Relaxed point defects in MgZnSe6Al2Te2Ga2 (P-3m1)

Each is one defect in a periodic cell, named by the atoms that it adds and removes. Nearby atoms may have rearranged, and its site needn't be the most stable one. Unless it was free, the lattice is the bulk crystal's, which may come from another functional.

One interstitial Ga atom (Al14Ga15Mg7Se42Te14Zn7, charge +1), relaxed in r2SCAN+rVV10:
99
Lattice="1.9808 10.2925 0 9.904 3.4308 0 3.9616 0 -26.1692" pbc="T T T"
Se 7.924 2.287 -24.789
Se 5.945 5.72 -24.79
Se 9.906 5.718 -24.791
Se 13.868 5.719 -24.788
Se 7.925 9.15 -24.788
Se 11.888 9.15 -24.795
Se 13.868 12.58 -24.787
Al 3.95 2.289 -22.502
Al 7.914 2.288 -22.504
Al 5.932 5.716 -22.505
Al 9.893 5.718 -22.506
Al 7.916 9.148 -22.503
Al 11.876 9.149 -22.511
Al 13.854 12.576 -22.502
Se 5.936 1.14 -21.487
Se 7.917 4.57 -21.49
Se 11.876 4.569 -21.489
Se 5.937 7.999 -21.488
Se 9.904 8.001 -21.496
Se 13.857 8.005 -21.492
Se 11.876 11.427 -21.492
Te 7.979 9.118 -18.153
Te 7.935 2.288 -18.057
Te 3.93 2.361 -18.144
Te 5.941 5.682 -18.068
Te 9.878 5.759 -18.058
Te 13.827 12.563 -18.11
Te 11.895 9.165 -17.994
Ga 5.962 8.022 -16.864
Ga 7.856 11.411 -16.858
Ga 7.935 4.564 -16.786
Ga 11.909 4.571 -16.845
Ga 9.9 8.016 -16.752
Ga 3.984 4.57 -16.743
Ga 11.888 11.453 -16.738
Ga 5.975 10.3 -15.249
Se 5.949 7.904 -14.46
Se 8.043 11.521 -14.453
Se 3.955 4.53 -14.396
Se 7.922 4.574 -14.442
Se 11.805 4.616 -14.442
Se 9.876 8.041 -14.408
Se 11.925 11.46 -14.391
Zn 9.817 3.428 -13.06
Zn 5.976 3.502 -13.09
Zn 3.94 6.789 -13.113
Zn 7.975 6.808 -13.122
Zn 11.836 6.907 -13.125
Zn 9.972 10.307 -13.116
Zn 5.922 10.293 -12.054
Se 7.897 2.267 -11.768
Se 5.953 5.748 -11.783
Se 9.926 5.7 -11.782
Se 11.885 9.14 -11.758
Se 3.959 2.368 -11.705
Se 3.884 9.091 -11.697
Se 7.989 9.113 -11.72
Ga 3.946 2.308 -9.357
Ga 7.914 2.278 -9.432
Ga 5.935 5.712 -9.446
Ga 9.889 5.703 -9.443
Ga 7.94 9.132 -9.37
Ga 11.873 9.139 -9.425
Ga 3.935 9.122 -9.348
Te 7.915 4.561 -8.155
Te 1.964 1.134 -8.122
Te 3.964 4.596 -8.121
Te 5.951 7.98 -8.122
Te 9.921 7.969 -8.124
Te 7.925 11.428 -8.121
Te 11.855 11.407 -8.112
Se 3.969 2.296 -4.717
Se 1.989 5.726 -4.714
Se 5.953 5.725 -4.716
Se 9.911 5.726 -4.716
Se 3.971 9.158 -4.719
Se 7.933 9.157 -4.719
Se 9.913 12.588 -4.718
Al 1.992 1.148 -3.699
Al 3.975 4.578 -3.699
Al 7.936 4.577 -3.698
Al 5.956 8.009 -3.701
Al 9.916 8.008 -3.699
Al 7.936 11.441 -3.701
Al 11.898 11.442 -3.7
Se 1.98 1.147 -1.416
Se 3.961 4.577 -1.416
Se 7.923 4.577 -1.415
Se 1.981 8.009 -1.417
Se 5.941 8.008 -1.418
Se 9.903 8.008 -1.416
Se 7.922 11.439 -1.418
Mg 1.981 3.434 -0.014
Mg 5.943 3.431 -0.014
Mg 9.904 3.433 -0.013
Mg 3.963 6.864 -0.015
Mg 7.923 6.863 -0.016
Mg 5.943 10.294 -0.017
Mg 9.905 10.295 -0.016

One interstitial Ga atom (Al14Ga15Mg7Se42Te14Zn7, charge +2, atomic moments summing to 0.6 μB), relaxed in r2SCAN+rVV10:
99
Lattice="1.9808 10.2925 0 9.904 3.4308 0 3.9616 0 -26.1692" pbc="T T T"
Se 7.924 2.288 -24.791
Se 5.945 5.719 -24.791
Se 9.905 5.718 -24.791
Se 13.867 5.719 -24.789
Se 11.887 9.15 -24.795
Se 7.925 9.15 -24.79
Se 13.868 12.58 -24.788
Al 3.948 2.29 -22.508
Al 7.913 2.284 -22.511
Al 5.929 5.718 -22.511
Al 9.893 5.722 -22.511
Al 7.915 9.148 -22.509
Al 11.873 9.149 -22.515
Al 13.852 12.575 -22.508
Se 5.934 1.14 -21.486
Se 7.916 4.569 -21.495
Se 11.875 4.568 -21.487
Se 5.937 8.001 -21.484
Se 9.901 8.004 -21.488
Se 13.855 8.004 -21.488
Se 11.876 11.427 -21.487
Te 3.949 2.338 -18.137
Te 7.99 2.316 -18.104
Te 5.929 5.659 -18.111
Te 9.862 5.789 -18.111
Te 7.965 9.145 -18.136
Te 13.837 12.567 -18.13
Te 11.898 9.165 -18.003
Ga 11.857 4.595 -16.922
Ga 5.959 7.973 -16.928
Ga 7.947 11.464 -16.926
Ga 7.938 4.583 -16.805
Ga 9.903 8.028 -16.753
Ga 3.976 4.562 -16.748
Ga 11.911 11.449 -16.742
Ga 5.959 10.3 -15.033
Se 7.919 4.582 -14.459
Se 11.807 4.601 -14.524
Se 5.94 7.928 -14.529
Se 8.008 11.491 -14.528
Se 3.962 4.553 -14.396
Se 9.886 8.021 -14.402
Se 11.909 11.458 -14.389
Zn 5.969 3.53 -13.078
Zn 3.906 6.798 -13.054
Zn 7.992 6.805 -13.098
Zn 11.863 6.912 -13.093
Zn 9.997 10.271 -13.077
Zn 9.793 3.405 -13.038
Zn 5.935 10.289 -11.89
Se 7.863 2.25 -11.796
Se 9.944 5.68 -11.805
Se 5.953 5.777 -11.803
Se 3.97 2.371 -11.698
Se 3.88 9.103 -11.688
Se 8.002 9.105 -11.707
Se 11.888 9.123 -11.726
Ga 5.933 5.733 -9.452
Ga 9.902 5.694 -9.451
Ga 7.889 2.269 -9.442
Ga 11.872 9.134 -9.383
Ga 3.946 2.32 -9.332
Ga 3.919 9.12 -9.321
Ga 7.949 9.122 -9.341
Te 7.912 4.561 -8.192
Te 1.962 1.138 -8.113
Te 3.981 4.608 -8.108
Te 9.92 7.947 -8.108
Te 5.944 7.983 -8.112
Te 7.923 11.425 -8.112
Te 11.83 11.412 -8.106
Se 3.971 2.296 -4.722
Se 1.99 5.723 -4.724
Se 5.953 5.723 -4.721
Se 9.911 5.723 -4.719
Se 3.969 9.156 -4.72
Se 7.933 9.154 -4.721
Se 9.913 12.588 -4.72
Al 1.994 1.148 -3.698
Al 3.975 4.578 -3.697
Al 7.936 4.577 -3.695
Al 5.956 8.006 -3.699
Al 9.918 8.006 -3.697
Al 7.937 11.439 -3.698
Al 11.897 11.437 -3.698
Se 1.98 1.146 -1.417
Se 3.962 4.576 -1.417
Se 7.922 4.576 -1.415
Se 1.981 8.008 -1.417
Se 5.942 8.008 -1.418
Se 9.902 8.007 -1.417
Se 7.922 11.438 -1.418
Mg 1.981 3.433 -0.019
Mg 5.943 3.431 -0.017
Mg 9.904 3.433 -0.017
Mg 3.963 6.863 -0.018
Mg 7.923 6.863 -0.018
Mg 5.943 10.294 -0.019
Mg 9.906 10.295 -0.019

One interstitial Al atom (Al15Ga14Mg7Se42Te14Zn7, charge +3), loosely relaxed in r2SCAN+rVV10:
99
Lattice="1.9808 10.2925 0 9.904 3.4308 0 3.9616 0 -26.1692" pbc="T T T"
Se 7.927 2.286 -24.78
Se 5.95 5.714 -24.786
Se 9.906 5.716 -24.783
Se 13.871 5.716 -24.783
Se 7.928 9.149 -24.786
Se 11.89 9.149 -24.783
Se 13.868 12.576 -24.784
Al 3.957 2.284 -22.508
Al 7.914 2.285 -22.503
Al 5.936 5.714 -22.511
Al 9.891 5.716 -22.507
Al 7.915 9.149 -22.51
Al 11.877 9.151 -22.507
Al 13.855 12.574 -22.509
Se 5.94 1.136 -21.461
Se 7.918 4.566 -21.461
Se 11.879 4.567 -21.483
Se 5.939 7.998 -21.484
Se 9.899 8.002 -21.48
Se 13.863 7.999 -21.482
Se 11.878 11.432 -21.462
Te 3.901 2.346 -18.118
Te 7.932 2.299 -18.054
Te 5.86 5.791 -18.126
Te 9.966 5.795 -18.115
Te 7.932 9.067 -18.137
Te 11.904 9.111 -18.105
Te 13.963 12.656 -18.132
Ga 7.923 4.74 -16.991
Ga 7.797 11.358 -16.983
Ga 12.054 11.398 -16.966
Ga 11.874 4.586 -16.754
Ga 3.997 4.577 -16.741
Ga 5.961 8.021 -16.723
Ga 9.919 8.058 -16.742
Al 7.909 2.292 -15.126
Se 7.913 4.578 -14.627
Se 7.915 11.436 -14.619
Se 11.883 11.463 -14.604
Se 11.879 4.539 -14.4
Se 3.991 4.589 -14.387
Se 5.931 8.01 -14.356
Se 9.852 8.056 -14.388
Zn 11.857 6.865 -13.372
Zn 4.124 6.719 -12.864
Zn 7.932 7.068 -12.853
Zn 5.729 10.195 -12.855
Zn 10.016 3.567 -12.779
Zn 5.732 3.433 -12.732
Zn 9.984 10.13 -12.707
Se 7.918 2.286 -11.894
Se 9.897 5.815 -11.774
Se 3.844 2.214 -11.75
Se 6.06 5.692 -11.69
Se 3.879 9.017 -11.693
Se 11.978 9.067 -11.749
Se 7.861 9.261 -11.687
Ga 7.902 2.27 -9.474
Ga 3.939 2.261 -9.393
Ga 9.885 5.706 -9.416
Ga 11.876 9.123 -9.392
Ga 5.935 5.701 -9.322
Ga 3.936 9.123 -9.326
Ga 7.899 9.143 -9.319
Te 1.962 1.131 -8.115
Te 3.946 4.543 -8.11
Te 7.939 4.52 -8.139
Te 5.928 7.986 -8.064
Te 9.898 7.971 -8.115
Te 11.831 11.406 -8.134
Te 7.93 11.453 -8.125
Se 3.974 2.289 -4.723
Se 1.994 5.722 -4.723
Se 5.957 5.72 -4.723
Se 9.915 5.721 -4.721
Se 3.971 9.152 -4.722
Se 7.936 9.155 -4.724
Se 9.915 12.583 -4.714
Al 1.997 1.143 -3.692
Al 3.978 4.573 -3.694
Al 7.941 4.574 -3.688
Al 5.959 8.005 -3.693
Al 9.92 8.005 -3.694
Al 7.939 11.436 -3.688
Al 11.9 11.434 -3.689
Se 1.984 1.141 -1.413
Se 3.966 4.572 -1.414
Se 7.927 4.575 -1.409
Se 1.985 8.004 -1.41
Se 5.947 8.004 -1.413
Se 9.907 8.005 -1.414
Se 7.927 11.434 -1.409
Mg 1.985 3.428 -0.019
Mg 5.946 3.43 -0.016
Mg 3.967 6.86 -0.019
Mg 7.927 6.861 -0.015
Mg 1.983 10.291 -0.017
Mg 5.947 10.291 -0.017
Mg 9.91 10.29 -0.017

One interstitial Al atom (Al15Ga14Mg7Se42Te14Zn7, charge +1), loosely relaxed in r2SCAN+rVV10:
99
Lattice="1.9808 10.2925 0 9.904 3.4308 0 3.9616 0 -26.1692" pbc="T T T"
Mg 5.96 3.409 -26.164
Se 7.943 2.272 -24.768
Se 5.961 5.704 -24.782
Se 9.92 5.704 -24.777
Se 13.881 5.7 -24.776
Se 7.939 9.135 -24.784
Se 11.904 9.134 -24.78
Se 13.882 12.562 -24.785
Al 3.962 2.302 -22.498
Al 7.928 2.298 -22.488
Al 5.941 5.733 -22.505
Al 9.908 5.736 -22.499
Al 7.925 9.157 -22.506
Al 11.894 9.162 -22.502
Al 13.872 12.589 -22.507
Se 5.941 1.146 -21.486
Se 7.926 4.592 -21.486
Se 11.89 4.578 -21.494
Se 5.95 8.013 -21.495
Se 9.912 8.024 -21.493
Se 13.875 8.017 -21.49
Se 11.902 11.442 -21.484
Te 7.937 2.348 -18.349
Te 9.973 5.865 -18.238
Te 3.92 2.462 -18.145
Te 5.839 5.904 -18.081
Te 7.902 9.178 -18.142
Te 11.895 9.21 -18.066
Te 13.962 12.707 -18.128
Ga 7.941 4.68 -17.185
Ga 5.941 1.244 -17.054
Ga 11.918 11.574 -17.002
Ga 11.865 4.676 -16.857
Ga 9.884 8.079 -16.809
Ga 3.981 4.665 -16.71
Ga 5.981 8.144 -16.67
Se 7.94 4.681 -14.863
Se 5.814 1.247 -14.726
Se 11.919 11.594 -14.666
Se 11.986 4.645 -14.512
Se 9.812 8.281 -14.497
Al 7.842 2.336 -14.445
Se 3.892 4.733 -14.341
Se 5.904 8.105 -14.305
Zn 11.695 6.968 -13.672
Zn 10.077 3.737 -13.124
Zn 7.984 7.149 -13.102
Zn 5.572 3.577 -12.755
Zn 5.857 10.191 -12.684
Zn 3.939 6.842 -12.644
Se 7.866 2.731 -12.13
Se 9.915 5.916 -11.933
Se 3.835 2.204 -11.706
Se 5.996 5.825 -11.73
Se 3.798 9.126 -11.675
Se 11.827 9.2 -11.619
Se 7.942 9.286 -11.595
Zn 9.942 10.711 -11.359
Ga 9.871 5.551 -9.583
Ga 4.058 2.042 -9.36
Ga 5.974 5.478 -9.392
Ga 3.87 8.937 -9.285
Ga 11.943 9.029 -9.255
Ga 7.855 9.021 -9.23
Ga 9.914 11.88 -9.235
Te 7.991 4.198 -8.365
Te 1.941 1.012 -8.215
Te 9.886 7.778 -8.16
Te 4.018 4.328 -8.115
Te 5.915 7.75 -8.099
Te 7.777 11.177 -7.779
Te 12.031 11.173 -7.752
Se 3.974 2.239 -4.667
Se 1.998 5.645 -4.66
Se 5.963 5.658 -4.698
Se 9.924 5.654 -4.701
Se 3.999 9.109 -4.666
Se 7.956 9.08 -4.667
Se 9.921 12.527 -4.68
Al 1.999 1.097 -3.663
Al 3.995 4.516 -3.664
Al 7.948 4.522 -3.68
Al 5.973 7.936 -3.673
Al 9.93 7.922 -3.662
Al 7.946 11.376 -3.671
Al 11.913 11.38 -3.68
Se 1.995 1.121 -1.381
Se 7.936 4.549 -1.395
Se 3.977 4.55 -1.382
Se 1.996 7.979 -1.397
Se 5.958 7.978 -1.391
Se 9.919 7.971 -1.381
Se 7.937 11.41 -1.388
Mg 5.959 3.411 -0.003
Mg 3.978 6.845 -0.006
Mg 7.938 6.838 -0.002
Mg 1.994 10.272 -0.009
Mg 5.96 10.272 -0.003
Mg 9.922 10.27 -0.009

One interstitial Al atom (Al15Ga14Mg7Se42Te14Zn7, charge +2, atomic moments summing to 0.5 μB), relaxed in r2SCAN+rVV10:
99
Lattice="1.9808 10.2925 0 9.904 3.4308 0 3.9616 0 -26.1692" pbc="T T T"
Se 7.927 2.284 -24.782
Se 5.95 5.713 -24.789
Se 9.906 5.714 -24.787
Se 13.872 5.714 -24.786
Se 7.927 9.148 -24.788
Se 11.89 9.148 -24.787
Se 13.868 12.574 -24.787
Al 3.954 2.283 -22.507
Al 7.912 2.284 -22.502
Al 5.935 5.71 -22.51
Al 9.89 5.713 -22.507
Al 11.875 9.149 -22.508
Al 7.915 9.15 -22.509
Al 13.851 12.575 -22.508
Se 5.937 1.137 -21.469
Se 7.916 4.565 -21.471
Se 11.877 4.566 -21.491
Se 5.937 7.997 -21.499
Se 9.898 7.999 -21.491
Se 13.859 7.998 -21.491
Se 11.875 11.429 -21.472
Te 3.899 2.364 -18.12
Te 5.866 5.807 -18.122
Te 10.005 5.818 -18.144
Te 7.95 9.059 -18.13
Te 11.938 9.112 -18.119
Te 13.988 12.664 -18.135
Te 7.961 2.317 -18.008
Ga 7.955 4.78 -16.974
Ga 7.795 11.36 -16.992
Ga 12.077 11.393 -16.952
Ga 11.872 4.589 -16.761
Ga 9.955 8.066 -16.751
Ga 4.016 4.584 -16.74
Ga 5.973 8.027 -16.721
Al 7.892 2.288 -15.097
Se 7.901 4.571 -14.593
Se 7.899 11.422 -14.615
Se 11.866 11.457 -14.581
Se 11.869 4.535 -14.403
Se 3.981 4.593 -14.384
Se 5.924 8.007 -14.355
Se 9.84 8.042 -14.393
Zn 11.849 6.864 -13.392
Zn 4.108 6.728 -12.863
Zn 5.748 10.207 -12.867
Zn 5.751 3.42 -12.751
Zn 9.982 3.56 -12.803
Zn 7.927 7.056 -12.85
Zn 9.982 10.142 -12.731
Se 7.91 2.282 -11.877
Se 3.85 2.22 -11.75
Se 9.898 5.809 -11.771
Se 6.048 5.688 -11.687
Se 3.878 9.034 -11.702
Se 11.968 9.068 -11.746
Se 7.866 9.259 -11.687
Ga 3.947 2.253 -9.397
Ga 7.898 2.255 -9.441
Ga 9.868 5.697 -9.417
Ga 11.866 9.126 -9.395
Ga 5.93 5.699 -9.321
Ga 3.919 9.118 -9.336
Ga 7.894 9.146 -9.321
Te 1.957 1.128 -8.127
Te 3.935 4.538 -8.119
Te 7.924 4.53 -8.119
Te 5.916 7.987 -8.071
Te 9.895 7.967 -8.122
Te 7.909 11.436 -8.092
Te 11.846 11.387 -8.103
Se 3.976 2.289 -4.717
Se 1.995 5.722 -4.717
Se 5.958 5.72 -4.719
Se 9.917 5.722 -4.716
Se 3.974 9.153 -4.716
Se 7.938 9.155 -4.719
Se 9.917 12.584 -4.712
Al 1.998 1.144 -3.695
Al 3.98 4.573 -3.696
Al 7.942 4.574 -3.692
Al 5.961 8.005 -3.697
Al 9.922 8.005 -3.695
Al 7.941 11.436 -3.692
Al 11.902 11.435 -3.694
Se 1.983 1.143 -1.413
Se 3.966 4.573 -1.415
Se 7.925 4.575 -1.411
Se 1.984 8.004 -1.413
Se 5.946 8.004 -1.416
Se 9.906 8.004 -1.414
Se 7.925 11.434 -1.411
Mg 1.985 3.428 -0.018
Mg 5.945 3.428 -0.015
Mg 3.966 6.86 -0.018
Mg 7.927 6.86 -0.015
Mg 1.983 10.29 -0.017
Mg 5.946 10.291 -0.017
Mg 9.909 10.289 -0.017

Se in place of one Mg atom (Al14Ga14Mg6Se43Te14Zn7, charge +2), loosely relaxed in r2SCAN+rVV10:
98
Lattice="1.9808 10.2925 0 9.904 3.4308 0 3.9616 0 -26.1692" pbc="T T T"
Mg 5.964 3.466 -26.161
Mg 9.954 10.274 -26.151
Mg 7.958 6.8 -26.139
Se 7.936 2.273 -24.772
Se 5.938 5.717 -24.767
Se 9.951 5.709 -24.764
Se 13.868 5.697 -24.792
Se 13.884 12.582 -24.792
Se 8.017 9.078 -24.702
Se 11.911 9.146 -24.747
Al 7.961 2.275 -22.468
Al 5.975 5.683 -22.463
Al 9.925 5.698 -22.46
Al 3.993 2.229 -22.434
Al 7.964 9.117 -22.378
Al 11.916 9.123 -22.443
Al 13.923 12.568 -22.433
Se 5.984 1.12 -21.457
Se 7.956 4.55 -21.466
Se 11.919 4.545 -21.46
Se 5.972 7.968 -21.452
Se 13.9 7.952 -21.485
Se 11.936 11.421 -21.483
Se 9.959 7.966 -21.434
Te 3.973 2.3 -18.015
Te 7.94 2.3 -18.018
Te 5.956 5.734 -18.017
Te 9.919 5.731 -18.017
Te 7.94 9.166 -18.015
Te 11.903 9.167 -18.019
Te 13.879 12.594 -18.015
Ga 3.982 4.582 -16.721
Ga 7.942 4.582 -16.723
Ga 11.904 4.582 -16.72
Ga 5.963 8.015 -16.722
Ga 9.927 8.016 -16.727
Ga 7.945 11.448 -16.72
Ga 11.906 11.446 -16.719
Se 3.97 4.579 -14.399
Se 7.926 4.582 -14.4
Se 11.888 4.584 -14.398
Se 5.942 8.006 -14.399
Se 9.903 8.014 -14.405
Se 7.919 11.445 -14.398
Se 11.887 11.442 -14.397
Zn 5.953 3.428 -13.065
Zn 9.908 3.44 -13.095
Zn 3.965 6.851 -13.078
Zn 7.924 6.862 -13.089
Zn 11.885 6.872 -13.103
Zn 5.939 10.283 -13.086
Zn 9.893 10.295 -13.112
Se 3.96 2.28 -11.781
Se 7.928 2.279 -11.781
Se 5.945 5.709 -11.773
Se 9.907 5.717 -11.782
Se 3.96 9.138 -11.782
Se 7.921 9.142 -11.779
Se 11.879 9.143 -11.782
Ga 3.942 2.277 -9.459
Ga 7.901 2.276 -9.459
Ga 5.915 5.709 -9.451
Ga 9.883 5.709 -9.46
Ga 3.941 9.141 -9.46
Ga 7.903 9.143 -9.456
Ga 11.865 9.139 -9.46
Te 1.967 1.129 -8.167
Te 3.941 4.556 -8.157
Te 7.905 4.559 -8.167
Te 5.927 7.994 -8.163
Te 9.89 7.99 -8.165
Te 7.908 11.423 -8.159
Te 11.872 11.421 -8.165
Se 5.885 5.759 -4.75
Se 3.909 2.305 -4.697
Se 1.947 5.773 -4.695
Se 9.876 5.758 -4.732
Se 3.928 9.179 -4.725
Se 7.889 9.174 -4.718
Se 9.861 12.603 -4.727
Al 1.923 1.154 -3.751
Al 7.881 4.609 -3.809
Al 11.853 11.498 -3.75
Al 3.931 4.602 -3.735
Al 5.922 8.026 -3.722
Al 9.871 8.043 -3.719
Al 7.884 11.449 -3.716
Se 7.826 4.649 -1.487
Se 1.968 1.145 -1.391
Se 3.934 4.575 -1.431
Se 1.979 8.021 -1.391
Se 5.898 8.014 -1.418
Se 9.909 8.015 -1.415
Se 7.908 11.451 -1.412
Se 0.003 -0.001 -0.019
Mg 5.896 3.446 -0.028
Mg 7.895 6.921 -0.041
Mg 9.876 10.264 -0.015

Se in place of one Mg atom (Al14Ga14Mg6Se43Te14Zn7, charge +1, atomic moments summing to 0.7 μB), relaxed in r2SCAN+rVV10:
98
Lattice="1.9808 10.2925 0 9.904 3.4308 0 3.9616 0 -26.1692" pbc="T T T"
Mg 5.95 3.452 -26.165
Mg 7.97 6.814 -26.105
Mg 9.945 10.268 -26.107
Se 7.946 2.284 -24.777
Se 5.948 5.705 -24.764
Se 9.972 5.682 -24.765
Se 13.857 5.691 -24.806
Se 13.888 12.589 -24.808
Se 11.943 9.132 -24.749
Se 8.117 9.019 -24.629
Al 4.022 2.207 -22.46
Al 7.979 2.267 -22.476
Al 5.998 5.675 -22.463
Al 9.961 5.688 -22.464
Al 13.954 12.555 -22.462
Al 8.019 9.083 -22.352
Al 11.941 9.097 -22.448
Se 6.014 1.115 -21.451
Se 7.985 4.544 -21.467
Se 11.952 4.523 -21.463
Se 13.932 7.929 -21.488
Se 11.961 11.407 -21.502
Se 5.987 7.95 -21.442
Se 10.014 7.934 -21.386
Te 3.975 2.3 -18.01
Te 7.944 2.298 -18.01
Te 5.96 5.73 -18.009
Te 9.921 5.723 -18.007
Te 7.943 9.163 -18.008
Te 11.908 9.167 -18.01
Te 13.881 12.592 -18.01
Ga 3.985 4.581 -16.713
Ga 7.945 4.579 -16.713
Ga 11.909 4.578 -16.714
Ga 5.964 8.012 -16.717
Ga 9.933 8.011 -16.723
Ga 7.947 11.447 -16.716
Ga 11.91 11.445 -16.712
Se 3.969 4.579 -14.395
Se 7.923 4.581 -14.394
Se 11.886 4.583 -14.395
Se 5.94 8.006 -14.397
Se 9.901 8.012 -14.404
Se 7.917 11.444 -14.397
Se 11.884 11.443 -14.393
Zn 5.953 3.428 -13.061
Zn 9.908 3.44 -13.096
Zn 3.965 6.851 -13.078
Zn 7.925 6.862 -13.09
Zn 11.886 6.871 -13.105
Zn 5.94 10.283 -13.087
Zn 9.894 10.296 -13.115
Se 3.963 2.279 -11.786
Se 7.93 2.28 -11.781
Se 5.947 5.712 -11.775
Se 9.91 5.718 -11.784
Se 3.962 9.139 -11.786
Se 7.924 9.144 -11.786
Se 11.88 9.144 -11.789
Ga 3.939 2.28 -9.467
Ga 7.898 2.276 -9.462
Ga 5.91 5.712 -9.456
Ga 9.88 5.712 -9.465
Ga 3.936 9.143 -9.468
Ga 7.901 9.146 -9.467
Ga 11.862 9.141 -9.471
Te 1.965 1.132 -8.175
Te 3.936 4.557 -8.167
Te 7.901 4.562 -8.174
Te 5.925 7.999 -8.174
Te 9.887 7.995 -8.173
Te 7.902 11.424 -8.166
Te 11.87 11.421 -8.172
Se 5.831 5.791 -4.795
Se 3.885 2.319 -4.68
Se 1.914 5.795 -4.695
Se 9.859 5.776 -4.74
Se 3.894 9.201 -4.72
Se 7.862 9.181 -4.716
Se 9.832 12.609 -4.732
Al 7.827 4.642 -3.831
Al 1.892 1.169 -3.723
Al 3.905 4.628 -3.73
Al 5.886 8.037 -3.717
Al 9.848 8.05 -3.717
Al 7.867 11.457 -3.706
Al 11.825 11.517 -3.725
Se 7.728 4.707 -1.554
Se 1.959 1.136 -1.376
Se 3.903 4.592 -1.43
Se 1.99 8.033 -1.378
Se 5.875 8.042 -1.416
Se 9.898 8.02 -1.417
Se 7.9 11.439 -1.406
Mg 5.903 3.455 -0.073
Mg 7.878 6.91 -0.075
Se 0.001 0 -0.01
Mg 9.896 10.273 -0.014

Se in place of one Zn atom (Al14Ga14Mg7Se43Te14Zn6, charge +1, atomic moments summing to 0.7 μB), relaxed in r2SCAN+rVV10:
98
Lattice="1.9808 10.2925 0 9.904 3.4308 0 3.9616 0 -26.1692" pbc="T T T"
Se 7.934 2.289 -24.773
Se 5.953 5.72 -24.775
Se 9.915 5.72 -24.772
Se 13.877 5.72 -24.77
Se 11.896 9.15 -24.775
Se 7.935 9.151 -24.772
Se 13.877 12.581 -24.775
Al 3.978 2.303 -22.486
Al 7.945 2.305 -22.489
Al 5.96 5.735 -22.491
Al 9.923 5.734 -22.488
Al 7.943 9.16 -22.488
Al 11.904 9.16 -22.491
Al 13.888 12.594 -22.491
Se 5.969 1.154 -21.475
Se 7.945 4.59 -21.474
Se 11.907 4.583 -21.472
Se 5.966 8.016 -21.471
Se 9.93 8.015 -21.47
Se 13.891 8.019 -21.471
Se 11.912 11.444 -21.479
Te 4.09 2.396 -18.079
Te 8.142 2.413 -18.119
Te 8.064 9.207 -18.07
Te 6.081 5.815 -17.988
Te 10.062 5.799 -17.996
Te 12.015 9.246 -18.011
Te 14.018 12.663 -18.018
Ga 6.15 1.258 -16.918
Ga 8.07 4.641 -16.738
Ga 12.079 4.647 -16.74
Ga 4.089 4.651 -16.736
Ga 6.101 8.117 -16.724
Ga 10.04 8.088 -16.742
Ga 12.034 11.527 -16.724
Se 8.116 11.552 -14.595
Se 3.997 4.616 -14.402
Se 8.024 4.617 -14.401
Se 11.862 4.59 -14.401
Se 5.946 7.979 -14.377
Se 9.913 8.034 -14.411
Se 12.021 11.52 -14.387
Zn 10.042 10.355 -13.388
Zn 6.018 3.49 -13.318
Zn 11.89 6.881 -13.15
Se 5.941 10.286 -13.083
Zn 7.911 6.837 -13.018
Zn 3.893 6.788 -12.853
Zn 9.776 3.366 -12.795
Se 7.793 2.2 -11.789
Se 3.951 2.306 -11.795
Se 5.906 5.667 -11.768
Se 9.888 5.686 -11.758
Se 7.943 9.124 -11.768
Se 11.784 9.097 -11.771
Se 3.769 9.022 -11.577
Ga 3.794 2.17 -9.45
Ga 5.808 5.636 -9.434
Ga 9.763 5.627 -9.427
Ga 7.718 9.068 -9.429
Ga 11.726 9.072 -9.434
Ga 9.755 12.481 -9.45
Ga 3.747 9.026 -9.256
Te 3.812 4.474 -8.187
Te 7.788 4.471 -8.161
Te 9.736 7.913 -8.173
Te 7.766 11.35 -8.157
Te 1.838 1.073 -8.103
Te 5.802 7.888 -8.091
Te 11.664 11.299 -8.051
Se 3.947 2.277 -4.701
Se 1.968 5.702 -4.7
Se 5.926 5.705 -4.702
Se 9.886 5.707 -4.701
Se 3.944 9.138 -4.699
Se 7.909 9.139 -4.701
Se 9.885 12.57 -4.693
Al 1.97 1.132 -3.685
Al 3.953 4.557 -3.681
Al 7.911 4.561 -3.682
Al 5.933 7.989 -3.686
Al 9.893 7.99 -3.685
Al 7.91 11.421 -3.681
Al 11.873 11.418 -3.683
Se 1.979 1.141 -1.4
Se 3.96 4.572 -1.397
Se 7.922 4.573 -1.398
Se 1.98 8.003 -1.399
Se 5.941 8.003 -1.401
Se 9.902 8.002 -1.4
Se 7.921 11.433 -1.397
Mg 1.985 3.43 -0.002
Mg 5.947 3.431 -0.001
Mg 3.967 6.862 -0.001
Mg 7.928 6.861 -0.001
Mg 1.986 10.293 -0.001
Mg 5.947 10.292 -0.002
Mg 9.909 10.292 -0.002
